Relaxed surfaces of Ta2O5 (P2/m)

Miller indices refer to the conventional cell with roughly a = 20.8 Å, b = 3.8 Å, c = 9.4 Å, beta = 91.5°. A slab's termination, or an adsorbate's site, needn't be the most stable one. Unless it was free, the lattice is the bulk crystal's, which may come from another functional.

A (100) slab (40 O and 16 Ta atoms), relaxed in r2SCAN:
56
Lattice="3.8161 0 0 0 9.429 0 0 0 34.0448" pbc="T T F"
O 0 3.287 7.518
O 1.908 5.41 7.463
Ta 0 5.128 7.971
O 1.908 2.103 8.997
O 0 6.783 9.07
Ta 0 2.204 9.205
O 0 0.261 9.46
O 0 4.296 9.676
Ta 0 8.085 10.432
O 1.908 8.019 10.717
O 0 2.447 11.162
O 1.908 4.633 11.507
Ta 0 4.567 11.691
O 0 6.475 12.078
O 0 9.047 12.447
Ta 0 1.463 12.913
O 1.908 1.582 12.872
O 0 3.618 13.341
Ta 0 7.44 13.866
O 1.908 7.734 13.904
O 0 5.8 14.739
O 0 1.523 14.877
O 1.908 3.68 15.284
Ta 0 3.874 15.366
O 0 8.383 15.746
Ta 0 0.709 16.694
O 1.908 0.762 16.982
O 0 2.693 17.017
O 0 5.008 17.028
O 1.908 6.94 17.063
Ta 0 6.992 17.351
O 0 8.747 18.299
Ta 0 3.827 18.679
O 1.908 4.021 18.761
O 0 6.178 19.168
O 0 1.901 19.305
O 1.908 9.397 20.141
Ta 0 0.261 20.179
O 0 4.083 20.704
Ta 0 6.238 21.132
O 1.908 6.119 21.173
O 0 8.083 21.597
O 0 1.226 21.967
Ta 0 3.134 22.354
O 1.908 3.068 22.538
O 0 5.254 22.883
O 1.908 9.111 23.328
Ta 0 9.045 23.613
O 0 3.405 24.369
O 0 7.44 24.585
Ta 0 5.497 24.839
O 0 0.918 24.975
O 1.908 5.598 25.047
Ta 0 2.573 26.073
O 0 4.414 26.526
O 1.908 2.291 26.582

A (310) slab (160 O and 64 Ta atoms), relaxed in r2SCAN with the first 82 atoms held:
224
Lattice="9.429 0 0 -0.8639 23.6085 0 0 0 28.2427" pbc="T T F"
Ta 3.99 2.855 11.724
O 8.414 18.797 11.837
O 3.06 7.122 11.909
O 6.904 11.105 11.936
O 6.096 3.267 11.953
Ta 2.227 11.247 12.014
O 1.606 15.337 12.1
O 0.309 11.518 12.164
O 4.278 11.607 12.214
Ta 0.44 3.851 12.277
Ta 0.718 19.665 12.318
O -0.042 23.546 12.288
O 2.704 19.89 12.443
O 4.997 19.925 12.462
Ta 8.125 12.355 12.628
O 7.743 16.269 12.617
Ta 6.984 20.15 12.587
O 4.287 4.6 12.692
O 8.256 4.688 12.741
O 6.959 0.869 12.805
Ta 6.338 4.959 12.891
O 1.661 5.101 12.97
O 5.505 9.084 12.997
O 2.469 12.939 12.952
O -0.713 21.018 13.068
Ta 4.575 13.351 13.181
O 3.7 17.454 13.274
Ta 3.81 21.36 13.258
O 6.493 13.751 13.402
O 3.878 2.058 13.464
Ta 3.259 6.069 13.507
O 2.115 10.08 13.549
O 6.162 21.769 13.485
O 1.868 21.857 13.534
O -0.352 14.094 13.593
O 0.516 2.687 13.813
O 5.313 6.521 13.757
Ta 1.5 14.501 13.819
O 3.653 14.827 13.999
Ta 0.246 22.663 13.981
O 0.773 18.976 14.118
O 6.928 18.988 14.125
O 4.049 23.138 14.244
Ta 7.455 15.301 14.262
O 8.049 11.669 14.43
Ta 6.202 23.463 14.424
O 3.252 7.835 14.486
O 8.917 0.262 14.65
O 6.451 4.276 14.694
Ta 5.306 8.287 14.736
O 5.834 16.107 14.709
O 2.072 0.605 14.84
O 4.687 12.297 14.778
O 1.539 16.196 14.758
Ta 3.891 16.604 14.984
O 4.001 20.51 14.969
Ta 3.99 1.004 15.062
O 3.06 5.272 15.246
O 8.414 16.947 15.174
O 6.096 1.417 15.29
O 6.904 9.255 15.273
Ta 2.227 9.397 15.352
O 1.606 13.487 15.438
O 0.309 9.668 15.502
Ta 0.44 2.001 15.614
O 4.278 9.756 15.551
O -0.042 21.695 15.626
Ta 0.718 17.814 15.656
O 2.704 18.04 15.781
O 4.997 18.074 15.8
Ta 6.984 18.299 15.924
O 4.287 2.749 16.029
Ta 8.125 10.504 15.966
O 7.743 14.419 15.955
O 8.256 2.838 16.078
O 6.095 22.627 16.142
Ta 6.338 3.108 16.228
O 1.661 3.25 16.307
O 5.505 7.234 16.334
O 2.469 11.089 16.29
O 8.716 19.167 16.406
Ta 4.575 11.501 16.518
O -0.5 19.076 7.11
O 5.016 4.004 7.398
O 5.421 19.533 7.468
O 2.304 19.732 7.546
O 3.239 12.365 7.595
O 7.067 21.57 7.597
O 7.98 15.465 7.809
O 8.64 4.732 7.891
O 6.471 6.215 7.932
Ta 7.333 19.582 7.907
O 2.083 5.176 8.055
Ta 6.778 4.248 8.219
O 4.859 14.545 8.223
O 4.904 0.689 8.302
O 6.858 12.941 8.392
Ta 3.937 20.355 8.439
Ta 5.01 12.502 8.496
O 0.288 13.421 8.519
Ta 3.834 4.882 8.619
O 3.218 9.125 8.554
Ta 0.8 19.508 8.641
O 2.769 21.849 8.806
Ta 2.067 13.054 8.917
Ta 0.384 5.773 9.041
Ta 8.047 14.294 9.083
O 1.099 17.77 9.102
O 8.542 20.579 9.088
O 5.146 21.736 9.135
O 7.101 2.723 9.297
O 4.212 6.618 9.307
O 7.335 18.284 9.3
O 2.329 14.944 9.441
Ta 7.132 22.188 9.375
O 1.414 7.326 9.544
O 8.541 23.523 9.543
O 8.304 6.879 9.589
O 5.32 11.056 9.589
Ta 3.796 23.269 9.681
O 5.909 4.852 9.782
Ta 6.411 6.838 9.763
O 3.938 13.164 9.937
Ta 4.491 15.171 9.948
O 3.808 19.329 9.927
O 3.54 3.786 10.032
Ta 3.073 8.117 9.969
O 6.421 15.663 10.045
O 6.884 0.096 10.128
O 1.817 11.721 10.146
O 2.73 0.286 10.182
O 5.63 8.554 10.25
O -0.404 15.975 10.273
O 0.521 4.637 10.436
O 3.565 16.813 10.438
Ta 1.431 16.39 10.529
O 1.037 20.147 10.471
Ta 1.119 0.863 10.755
O 4.934 1.472 10.895
Ta 7.376 17.129 10.921
O 6.974 21.091 10.909
Ta 7.037 1.732 11.056
O 8.049 13.456 11.079
O 8.926 2.194 11.217
O 3.289 9.731 11.177
Ta 5.353 10.104 11.413
O 2.009 2.524 11.538
O 5.786 17.899 11.491
O 6.591 6.343 11.594
O 4.751 14.529 11.681
O 1.606 17.929 11.661
Ta 3.85 18.433 11.715
O 3.929 22.33 11.683
Ta 3.851 19.531 16.528
O 1.974 8.013 16.648
O 3.772 15.634 16.559
O 6.096 20.036 16.582
O 2.95 23.435 16.561
O 6.556 11.832 16.705
Ta 3.212 4.252 16.83
O 1.915 20.065 16.752
O -0.361 12.161 17.026
O 5.276 4.625 17.066
O 0.516 0.9 17.164
Ta 1.528 12.624 17.187
O 3.631 12.884 17.348
O 0.727 16.873 17.334
Ta 0.325 20.835 17.322
Ta 7.446 13.493 17.488
Ta 6.271 21.574 17.714
O 8.044 9.719 17.807
O 6.664 17.817 17.771
O 4.136 21.152 17.805
O 2.936 5.802 17.993
O 8.106 21.989 17.969
O 6.748 2.634 18.097
O 5.835 14.07 18.061
O 1.681 14.26 18.115
O 5.026 10.57 18.211
O 1.28 22.301 18.197
O 4.627 1.192 18.306
Ta 5.492 6.238 18.274
O 3.893 18.635 18.316
Ta 3.211 22.793 18.295
Ta 2.154 7.518 18.48
O 2.656 9.504 18.46
Ta 3.906 14.695 18.562
O 3.245 3.3 18.654
O 7.151 7.029 18.698
O 0.261 7.477 18.654
O 8.59 14.441 18.7
O 5.373 23.02 18.802
O 4.353 7.738 18.935
O 1.465 11.633 18.946
Ta 0.57 15.776 18.868
O 0.367 19.681 18.943
O 2.555 16.228 19.108
O 6.603 20.194 19.141
Ta 0.518 0.062 19.16
Ta 8.181 8.583 19.202
O 8.588 17.385 19.154
Ta 6.498 1.302 19.326
O 4.932 16.115 19.437
Ta 4.731 9.474 19.624
Ta 6.901 18.456 19.602
O 8.278 0.934 19.724
Ta 3.555 1.853 19.746
O 5.347 5.231 19.689
Ta 3.765 17.609 19.804
O 1.707 1.414 19.851
O 3.661 13.667 19.94
Ta 1.787 10.108 20.024
O 2.843 23.419 20.02
O 6.483 9.18 20.187
O 2.094 8.14 20.311
Ta 0.368 18.382 20.336
O -0.074 9.624 20.352
O -0.278 22.5 20.434
O 5.326 1.99 20.648
O 0.634 16.394 20.646
O 5.397 18.232 20.697
O 3.549 10.352 20.844
O 2.28 18.431 20.774
O 8.202 18.888 21.133

A (001) slab (80 O and 32 Ta atoms), relaxed in r2SCAN with the first 66 atoms held:
112
Lattice="3.8161 0 0 0 20.665 0 0 0 34.4459" pbc="T T F"
O 1.908 6.613 11.736
O 0 13.54 11.653
Ta 0 6.89 11.801
O 0 16.51 12.191
O 0 1.656 12.308
O 0 19.797 12.717
O 0 4.943 12.835
Ta 0 14.563 13.225
O 1.908 14.84 13.29
O 0 7.913 13.372
O 1.908 17.994 13.463
Ta 0 17.957 13.753
O 1.908 0.47 14.148
Ta 0 0.737 14.081
O 0 13.187 14.505
Ta 0 4.555 14.704
O 0 2.621 14.825
O 1.908 4.661 14.806
O 0 16.226 14.788
O 1.908 8.574 15.151
Ta 0 8.303 15.275
O 0 18.946 15.335
O 0 6.38 15.598
O 1.908 11.993 15.954
O 0 0.563 16.076
Ta 0 12.148 16.147
O 0 10.13 16.225
O 1.908 15.698 16.618
Ta 0 15.85 16.724
O 0 4.273 16.871
O 1.908 2.331 17
O 0 13.87 17.104
Ta 0 2.253 17.194
O 0 7.978 17.342
Ta 0 19.595 17.252
O 1.908 19.517 17.446
O 0 17.574 17.575
Ta 0 5.997 17.722
O 1.908 6.149 17.828
O 0 11.717 18.221
Ta 0 9.7 18.299
O 0 0.619 18.37
O 1.908 9.854 18.492
O 0 15.467 18.848
O 0 2.902 19.111
Ta 0 13.545 19.17
O 1.908 13.273 19.295
O 1.908 17.186 19.64
O 0 19.227 19.621
O 0 5.621 19.658
Ta 0 17.292 19.742
O 0 8.661 19.941
O 1.908 0.713 20.298
Ta 0 0.445 20.365
Ta 0 3.89 20.693
O 1.908 3.853 20.983
O 0 13.934 21.074
O 1.908 7.007 21.156
Ta 0 7.284 21.221
O 0 16.904 21.611
O 0 2.05 21.729
O 0 20.191 22.138
O 0 5.337 22.255
Ta 0 14.958 22.645
O 1.908 15.234 22.71
O 0 8.307 22.793
O 1.908 1.897 7.393
O 0 3.994 7.457
Ta 0 2.125 7.928
O 1.908 5.749 8.108
O 0 7.629 8.054
Ta 0 5.711 8.383
O 1.908 9.499 8.633
O 0 0.474 8.928
Ta 0 9.293 9.027
O 0 15.046 9.325
O 1.908 13.158 9.422
O 0 11.246 9.474
O 0 2.808 9.693
Ta 0 13.141 9.801
O 1.908 16.791 10.047
O 0 18.622 10.1
O 0 5.424 10.248
Ta 0 16.683 10.301
O 0 8.461 10.689
Ta 0 20.364 10.705
O 1.908 0.049 10.867
Ta 0 3.396 11.441
O 1.908 3.552 11.588
O 1.908 18.295 22.858
Ta 0 18.452 23.005
O 1.908 1.134 23.579
Ta 0 1.484 23.741
O 0 13.387 23.757
Ta 0 5.164 24.144
O 0 16.423 24.197
O 0 3.225 24.346
O 1.908 5.056 24.399
Ta 0 8.706 24.645
O 0 19.04 24.752
O 1.908 8.69 25.024
O 0 10.601 24.972
O 0 6.801 25.121
Ta 0 12.554 25.419
O 0 0.708 25.518
O 1.908 12.349 25.813
Ta 0 16.137 26.063
O 1.908 16.098 26.338
O 0 14.218 26.392
Ta 0 19.723 26.518
O 0 17.854 26.989
O 1.908 19.95 27.053

A (101) slab (80 O and 32 Ta atoms), relaxed in r2SCAN:
112
Lattice="3.8161 0 0 0 23.0703 0 0 0 31.1746" pbc="T T F"
O 1.908 8.381 6.783
O 0 10.479 7.09
O 1.908 18.94 7.199
Ta 0 8.346 7.343
O 0 6.56 7.799
Ta 0 18.755 7.824
O 0 2.821 8.08
O 1.908 15.098 8.215
O 0 13.084 8.344
O 1.908 4.745 8.434
O 0 17.037 8.367
Ta 0 11.221 8.74
Ta 0 14.968 8.69
Ta 0 4.669 8.769
O 0 22.869 8.909
O 0 9.024 9.099
O 1.908 11.127 9.205
O 0 19.794 9.263
Ta 0 1.596 9.515
O 1.908 1.649 9.853
O 0 5.858 10.334
O 1.908 21.375 10.287
Ta 0 21.596 10.422
O 0 3.534 10.506
O 1.908 7.787 10.474
O 0 14.949 10.476
Ta 0 7.83 10.796
O 0 0.283 11.399
O 0 12.065 11.488
O 0 9.343 11.93
Ta 0 4.795 12.098
O 1.908 13.965 12.093
O 0 20.646 12.163
O 1.908 4.862 12.284
Ta 0 14.029 12.288
O 0 6.823 12.48
O 1.908 1.233 13.031
Ta 0 10.929 12.971
Ta 0 1.126 13.174
O 0 3.126 13.223
O 0 15.616 13.314
O 1.908 10.905 13.358
O 0 12.829 13.949
Ta 0 20.571 14.031
O 1.908 7.59 14.198
O 1.908 20.668 14.198
O 0 22.578 14.268
Ta 0 7.41 14.436
O 0 5.397 14.451
O 1.908 16.933 14.661
O 0 9.449 14.792
O 0 18.803 14.842
Ta 0 16.793 14.857
O 0 1.666 15.207
Ta 0 3.672 15.276
O 1.908 3.581 15.382
O 1.908 13.246 15.793
Ta 0 13.155 15.898
O 0 15.161 15.968
Ta 0 0.034 16.318
O 0 21.095 16.333
O 0 7.378 16.382
O 1.908 22.965 16.514
Ta 0 9.417 16.739
O 0 11.43 16.724
O 0 17.32 16.906
O 1.908 9.237 16.976
O 1.908 19.229 16.976
Ta 0 19.326 17.143
O 0 3.998 17.226
O 1.908 5.922 17.817
O 0 1.211 17.861
O 0 13.701 17.952
Ta 0 15.701 18.001
O 1.908 15.594 18.144
Ta 0 5.898 18.204
O 0 10.004 18.695
Ta 0 2.798 18.887
O 1.908 11.965 18.891
O 0 19.251 19.011
O 1.908 2.862 19.081
Ta 0 12.032 19.077
O 0 7.484 19.245
O 0 4.762 19.686
O 0 16.544 19.776
Ta 0 8.997 20.378
O 0 1.878 20.699
O 1.908 9.04 20.7
O 0 13.293 20.669
O 0 10.969 20.841
Ta 0 18.302 20.752
O 1.908 18.523 20.888
O 1.908 15.178 21.322
Ta 0 15.231 21.659
O 0 20.104 21.912
O 1.908 5.7 21.97
O 0 7.803 22.076
O 0 17.029 22.266
Ta 0 5.606 22.435
Ta 0 12.158 22.405
Ta 0 1.859 22.485
O 1.908 12.082 22.74
O 0 3.743 22.831
O 0 22.86 22.808
O 1.908 1.729 22.96
O 0 14.006 23.095
O 0 10.267 23.375
Ta 0 21.143 23.351
Ta 0 8.481 23.832
O 1.908 20.958 23.976
O 0 6.348 24.085
O 1.908 8.447 24.391

A (21-1) slab (160 O and 64 Ta atoms), relaxed in r2SCAN with the first 82 atoms held:
224
Lattice="10.172 0 0 -3.6641 21.7225 0 0 0 28.1971" pbc="T T F"
O 8.786 4.693 11.746
O 6.507 1.465 11.831
O 0.151 13.104 11.817
Ta 2.901 3.223 11.887
O 1.875 1.497 12.015
Ta 5.118 5.787 11.992
O 1.447 7.355 12.082
Ta 7.716 8.447 12.229
O -1.323 9.947 12.221
O 3.832 10.065 12.212
O 5.551 18.574 12.327
O -2.868 21.079 12.255
Ta 0.158 11.186 12.446
Ta 2.055 13.835 12.388
O 6.834 6.446 12.508
O 5.081 3.941 12.58
O -1.619 14.956 12.623
O 3.536 15.073 12.614
Ta 4.669 16.574 12.606
O 4.002 1.801 12.82
O 0.766 17.665 12.752
Ta -2.905 19.233 12.843
Ta 2.976 0.075 12.948
O 9.542 1.833 13.003
O 2.062 11.916 13.018
O 3.599 20.327 13.088
O -0.943 7.12 13.307
O 1.111 9.709 13.335
Ta 5.843 2.278 13.448
Ta 8.337 5.323 13.515
O 6.163 15.852 13.478
O -0.909 19.838 13.495
O 2.362 3.877 13.609
O 4.304 6.422 13.604
O -2.006 17.648 13.743
O 7.449 3.423 13.758
Ta 0.835 7.778 13.849
O 1.113 21.484 13.817
Ta 3.012 10.338 13.939
O 7.071 8.745 14.023
O -0.743 11.851 14.011
O 1.524 14.269 14.186
O 3.882 17.374 14.174
Ta -2.23 15.781 14.258
Ta -0.054 18.342 14.348
O 7.168 0.974 14.439
O -0.331 4.636 14.38
O 2.787 8.471 14.454
O 2.083 0.52 14.588
O 6.65 19.698 14.593
Ta 8.775 2.12 14.749
O 1.69 6.282 14.702
O 4.79 10.268 14.719
Ta 2.616 20.797 14.682
O -0.329 16.411 14.862
O 1.724 18.999 14.89
O 7.355 5.793 15.109
O 5.075 2.564 15.194
Ta 1.469 4.323 15.249
O -1.28 14.203 15.179
O 0.444 2.596 15.377
Ta 3.686 6.887 15.355
O 0.016 8.454 15.445
O 9.536 0.456 15.617
Ta 6.285 9.546 15.591
O 7.417 11.047 15.583
O 2.4 11.164 15.574
O 4.119 19.674 15.689
Ta -1.274 12.285 15.809
Ta 0.624 14.934 15.751
O 3.649 5.041 15.943
O 5.402 7.545 15.87
O 7.121 16.055 15.985
O 2.104 16.172 15.976
Ta 3.237 17.673 15.968
O -0.666 18.765 16.115
O 2.57 2.901 16.182
Ta 5.835 20.332 16.205
Ta 1.544 1.174 16.31
O 8.11 2.932 16.366
O 0.63 13.016 16.38
O 2.167 21.427 16.451
O 2.147 15.391 6.999
O 4.122 18.518 7.107
O 6.313 5.624 7.233
O -3.519 20.999 7.209
O 8.141 7.851 7.715
Ta 3.227 16.888 7.723
O 2.207 1.818 7.799
O 5.011 3.307 7.78
O 1.256 11.785 7.791
Ta 1.481 13.695 7.928
O 3.681 0.028 7.953
Ta 1.63 0.009 8.132
O 4.78 16.002 8.115
Ta 5.18 19.872 8.094
O 1.697 19.515 8.151
O -0.101 3.47 8.408
Ta 4.033 1.972 8.53
Ta 6.433 4.603 8.61
O 0.383 8.774 8.575
O -2.557 16.509 8.64
O 6.837 18.869 8.58
O 4.319 21.474 8.62
O 3.106 6.465 8.707
O -1.143 19.943 8.74
O 2.967 13.563 8.88
Ta -1.049 7.183 8.965
Ta 1.462 10.156 9.047
O 5.608 13.585 8.952
O 7.118 2.717 9.123
O 8.315 5.376 9.088
O 0.197 14.107 9.131
O 3.444 10.823 9.161
O 5.457 0.721 9.284
Ta 6.271 15.388 9.304
O 2.344 16.91 9.287
Ta 0.851 20.52 9.338
Ta -1.782 18.218 9.413
O 0.892 0.346 9.735
O 0.597 5.991 9.732
O 4.713 19.066 9.7
Ta 4.399 12.418 9.806
O 2.588 8.782 9.949
Ta 7.279 1.127 10.034
Ta -0.35 4.143 9.989
O -2.411 14.316 10.102
O 3.733 2.644 10.198
O 5.68 5.356 10.169
O 0.317 18.635 10.165
Ta 2.391 6.654 10.278
O 9.041 2.125 10.432
O 5.53 11.076 10.389
O -0.606 16.484 10.351
O 8.526 7.848 10.593
Ta 4.423 9.373 10.64
O 0.704 10.85 10.568
O 2.431 20.362 10.631
O 5.544 16.069 10.823
Ta -0.805 14.694 10.902
O 1.188 3.517 10.979
Ta 1.323 17.301 11.015
O 4.272 7.474 11.097
O -2.302 18.481 11.115
O 4.962 21.479 11.129
O -0.16 21.194 11.208
O 3.21 5.166 11.287
O 6.217 8.95 11.307
O 3.519 12.989 11.326
O 1.253 15.279 11.367
Ta 3.983 19.76 11.378
Ta 0.05 1.035 11.458
O 3.179 17.757 11.575
O 7.774 8.363 16.623
Ta 4.396 3.362 16.739
Ta 6.97 6.36 16.82
O -0.472 10.84 16.83
O 7.435 13.13 16.871
O 4.736 17.17 16.89
O -2.429 20.954 16.91
O 0.942 4.926 16.989
O 5.992 4.641 17.068
O 3.083 7.639 17.082
O 6.682 18.646 17.1
O 3.258 0.881 17.218
Ta -0.542 8.819 17.182
Ta 1.586 11.426 17.295
O 5.409 10.05 17.374
O 8.522 5.758 17.566
O 0.078 15.27 17.629
Ta 6.53 16.747 17.557
O 2.427 18.272 17.604
O 5.576 2.272 17.765
O 1.387 9.636 17.846
O 5.423 15.044 17.809
Ta -1.61 19.465 17.919
O 0.713 1.753 18
O 0.465 7.484 18.032
O 5.273 20.764 18.028
O 3.192 11.804 18.095
Ta 4.795 0.255 18.208
Ta 7.338 3.27 18.163
O -1.807 17.337 18.248
Ta 6.554 13.702 18.391
O 3.554 4.051 18.462
O 6.24 7.054 18.497
O 0.185 20.129 18.465
Ta 2.564 7.902 18.784
O 9.16 3.677 18.913
Ta -0.07 5.599 18.859
O 8.609 9.21 18.91
Ta 4.682 10.732 18.893
O 7.51 15.296 19.037
O 7.499 1.68 19.074
O 0.584 12.012 19.066
O 2.638 20.744 19.109
O 5.345 12.535 19.245
Ta -0.681 15.964 19.15
Ta 1.83 18.937 19.233
O 7.986 12.557 19.317
O 1.924 6.176 19.457
O -2.325 19.655 19.49
O 6.635 4.646 19.577
O 4.116 7.251 19.617
O 3.338 9.611 19.557
O 0.398 17.346 19.622
Ta 4.52 21.517 19.587
Ta 0.413 2.425 19.667
O 4.546 0.927 19.789
O -0.916 6.604 20.046
Ta 2.815 4.389 20.065
Ta 5.774 6.247 20.103
O 6.173 10.118 20.083
O 0.765 4.369 20.244
Ta -0.7 12.425 20.269
O 9.606 1.09 20.417
O 2.238 2.579 20.398
O -0.475 14.335 20.406
Ta 7.726 9.232 20.474
O 2.812 18.268 20.482
O 4.3 5.12 20.988
O 4.64 20.496 20.964
O 6.831 7.601 21.09
O -1.366 10.729 21.198

A (10-1) slab (80 O and 32 Ta atoms), relaxed in r2SCAN with the first 52 atoms held:
112
Lattice="3.8161 0 0 0 22.353 0 0 0 31.5058" pbc="T T F"
O 0 19.971 11.745
O 1.908 21.92 11.828
Ta 0 6 11.858
O 1.908 6.059 12.098
O 0 10.285 12.532
O 0 7.862 12.638
O 0 4.366 12.909
O 1.908 12.148 12.862
O 1.908 18.119 12.913
Ta 0 12.241 13.022
Ta 0 18.39 12.965
O 0 15.634 13.067
O 1.908 2.354 13.315
Ta 0 2.578 13.49
O 0 0.376 13.607
O 1.908 8.821 14.267
Ta 0 9.119 14.269
O 0 19.785 14.433
O 0 13.446 14.521
O 0 17.391 14.701
O 0 10.999 14.787
Ta 0 15.415 15.079
Ta 0 21.59 15.139
O 1.908 15.262 15.222
O 0 2.844 15.347
O 1.908 21.643 15.276
O 0 8.671 16.159
O 1.908 12.224 16.229
O 1.908 18.605 16.284
Ta 0 12.277 16.367
Ta 0 18.453 16.427
O 0 0.515 16.719
O 0 16.476 16.805
O 0 20.421 16.985
O 0 14.082 17.072
Ta 0 2.395 17.237
O 1.908 2.693 17.239
O 0 11.138 17.898
Ta 0 8.936 18.016
O 1.908 9.16 18.191
O 0 18.233 18.439
Ta 0 15.477 18.541
Ta 0 21.626 18.484
O 0 7.148 18.597
O 1.908 15.748 18.593
O 1.908 21.719 18.644
O 0 3.652 18.868
O 0 1.229 18.974
O 1.908 5.455 19.408
Ta 0 5.514 19.648
O 1.908 11.947 19.678
O 0 13.897 19.761
O 1.908 15.112 6.906
O 1.908 21.838 7.359
O 0 13.064 7.513
Ta 0 14.977 7.466
O 0 19.836 7.895
Ta 0 21.781 7.914
O 0 4.122 7.956
O 0 16.943 7.98
O 0 1.364 8.231
O 1.908 6.236 8.219
Ta 0 5.796 8.626
Ta 0 18.385 9.122
O 0 14.733 9.289
Ta 0 12.535 9.408
Ta 0 2.683 9.546
O 1.908 12.662 9.467
O 1.908 18.601 9.45
O 1.908 2.953 9.671
O 0 21.672 9.737
O 0 10.674 9.754
O 0 7.23 10.166
O 0 4.798 10.276
O 1.908 9.047 10.717
Ta 0 9.111 10.93
O 1.908 15.358 11.013
O 0 17.4 10.995
O 0 1.663 11.226
Ta 0 15.471 11.236
O 0 13.277 11.358
Ta 0 21.925 11.636
Ta 0 11.942 19.87
O 0 20.59 20.148
O 0 9.851 20.28
Ta 0 18.396 20.27
O 0 16.467 20.511
O 1.908 18.509 20.492
Ta 0 2.404 20.576
O 1.908 2.467 20.789
O 0 6.716 21.23
O 0 4.284 21.34
O 0 0.84 21.751
O 1.908 8.561 21.835
O 0 12.195 21.768
Ta 0 8.831 21.96
O 1.908 21.206 22.039
O 1.908 15.266 22.056
Ta 0 21.333 22.097
O 0 19.134 22.217
Ta 0 15.482 22.384
Ta 0 5.718 22.88
O 1.908 5.278 23.286
O 0 10.15 23.275
O 0 16.924 23.526
O 0 7.392 23.55
Ta 0 12.086 23.592
O 0 14.031 23.611
Ta 0 18.89 24.039
O 0 20.803 23.993
O 1.908 12.029 24.147
O 1.908 18.755 24.6
